Relaxed crystal structures

SrSbO2Br (Cmcm), relaxed in HSE06:
{"group": "Cmcm", "cell": {"a": 5.733, "b": 12.833, "c": 5.491}, "sites": [["Sr", "4c", 0, 0.1118, 0.25], ["Sb", "4c", 0, 0.4286, 0.25], ["O", "8e", 0.2781, 0, 0], ["Br", "4c", 0, 0.7561, 0.25]]}

SrBiO2Br (Cmcm), relaxed in HSE06:
{"group": "Cmcm", "cell": {"a": 5.795, "b": 13.063, "c": 5.657}, "sites": [["Sr", "4c", 0, 0.1012, 0.25], ["Bi", "4c", 0, 0.4227, 0.25], ["O", "8e", 0.2695, 0, 0], ["Br", "4c", 0, 0.7559, 0.25]]}

SrBiO2I (Cmcm), relaxed in HSE06:
{"group": "Cmcm", "cell": {"a": 5.891, "b": 13.803, "c": 5.74}, "sites": [["Sr", "4c", 0, 0.092, 0.25], ["Bi", "4c", 0, 0.4276, 0.25], ["O", "8e", 0.2714, 0, 0], ["I", "4c", 0, 0.7562, 0.25]]}

PbSbO2Cl (Cmcm), relaxed in HSE06:
{"group": "Cmcm", "cell": {"a": 5.635, "b": 12.423, "c": 5.443}, "sites": [["Pb", "4c", 0, 0.1177, 0.25], ["Sb", "4c", 0, 0.4225, 0.25], ["O", "8e", 0.2754, 0, 0], ["Cl", "4c", 0, 0.757, 0.25]]}

PbTiO3 (Cmcm), relaxed in HSE06:
{"group": "Cmcm", "cell": {"a": 5.856, "b": 9.826, "c": 5.365}, "sites": [["Pb", "4c", 0, 0.1478, 0.25], ["Ti", "4c", 0, 0.55, 0.25], ["O", "8e", 0.2768, 0, 0], ["O", "4c", 0, 0.7244, 0.25]]}

BiGaO3 (Cmcm), relaxed in HSE06:
{"group": "Cmcm", "cell": {"a": 5.459, "b": 9.59, "c": 5.179}, "sites": [["Bi", "4c", 0, 0.1489, 0.25], ["Ga", "4c", 0, 0.5406, 0.25], ["O", "8e", 0.2493, 0, 0], ["O", "4c", 0, 0.7303, 0.25]]}

BiGaO3 (Cmc21), no spin, relaxed in HSE06:
{"group": "Cmc2_1", "cell": {"a": 5.603, "b": 9.772, "c": 5.61}, "sites": [["Bi", "4a", 0, 0.1609, 0.215], ["Ga", "4a", 0, 0.5412, 0.3836], ["O", "8b", 0.2735, 0.0183, 0.1244], ["O", "4a", 0, 0.7312, 0.4017]]}

PbLaO2Br (Cmcm), relaxed in HSE06:
{"group": "Cmcm", "cell": {"a": 5.772, "b": 12.941, "c": 5.816}, "sites": [["La", "4c", 0, 0.0901, 0.25], ["Pb", "4c", 0, 0.4108, 0.25], ["O", "8e", 0.2436, 0, 0], ["Br", "4c", 0, 0.7495, 0.25]]}

PbLaO2I (Cmcm), relaxed in HSE06:
{"group": "Cmcm", "cell": {"a": 5.866, "b": 13.727, "c": 5.91}, "sites": [["La", "4c", 0, 0.0818, 0.25], ["Pb", "4c", 0, 0.4171, 0.25], ["O", "8e", 0.2422, 0, 0], ["I", "4c", 0, 0.7496, 0.25]]}

CaBiO2Br (Cmcm), relaxed in HSE06:
{"group": "Cmcm", "cell": {"a": 5.647, "b": 12.709, "c": 5.569}, "sites": [["Ca", "4c", 0, 0.0879, 0.25], ["Bi", "4c", 0, 0.4175, 0.25], ["O", "8e", 0.2625, 0, 0], ["Br", "4c", 0, 0.7565, 0.25]]}
